Relaxed structures from a DFT study of these cases:
- bulk tetragonal (P4mm) BaTiO3; stress-free
- bulk fcc Pt; stress-free
- a shorted capacitor of tetragonal (P4mm) BaTiO3 (001) between Pt(001) electrodes; 21 cation planes thick, ending in BaO, fcc Pt strained to fit the film, abrupt single-domain model

They can include metastable forms, forms that only their symmetry keeps from distorting, and reference structures, such as a clean host or a free molecule. Many lattices were held, and may come from another functional. Learned potentials proposed many of the starting structures, and made any amorphous part.

A periodic stack of film and electrode (11 Ba, 31 O, 10 Pt and 10 Ti atoms), relaxed in r2SCAN+rVV10 with its third lattice vector free:
62
Lattice="3.9652 0 0 0 3.9652 0 0 0 54.2596" pbc="T T T"
Ba 0 0 0.039
O 1.983 0 1.912
O 0 1.983 1.912
Ti 1.983 1.983 2.038
O 1.983 1.983 3.864
Ba 0 0 4.024
O 1.983 0 5.973
O 0 1.983 5.973
Ti 1.983 1.983 6.13
O 1.983 1.983 7.954
Ba 0 0 8.1
O 1.983 0 10.051
O 0 1.983 10.051
Ti 1.983 1.983 10.207
O 1.983 1.983 12.032
Ba 0 0 12.18
O 1.983 0 14.132
O 0 1.983 14.132
Ti 1.983 1.983 14.289
O 1.983 1.983 16.113
Ba 0 0 16.26
O 1.983 0 18.211
O 0 1.983 18.211
Ti 1.983 1.983 18.368
O 1.983 1.983 20.192
Ba 0 0 20.338
O 1.983 0 22.287
O 0 1.983 22.287
Ti 1.983 1.983 22.444
O 1.983 1.983 24.268
Ba 0 0 24.415
O 1.983 0 26.366
O 0 1.983 26.366
Ti 1.983 1.983 26.522
O 1.983 1.983 28.346
Ba 0 0 28.492
O 1.983 0 30.441
O 0 1.983 30.441
Ti 1.983 1.983 30.597
O 1.983 1.983 32.422
Ba 0 0 32.568
O 1.983 0 34.517
O 0 1.983 34.517
Ti 1.983 1.983 34.672
O 1.983 1.983 36.493
Ba 0 0 36.647
O 1.983 0 38.622
O 0 1.983 38.622
Ti 1.983 1.983 38.769
O 1.983 1.983 40.561
Ba 0 0 40.735
Pt 1.983 1.983 43.838
Pt 0 0 43.876
Pt 1.983 0 45.768
Pt 0 1.983 45.768
Pt 0 0 47.722
Pt 1.983 1.983 47.686
Pt 1.983 0 49.641
Pt 0 1.983 49.641
Pt 0 0 51.407
Pt 1.983 1.983 51.858
O 1.983 1.983 53.952
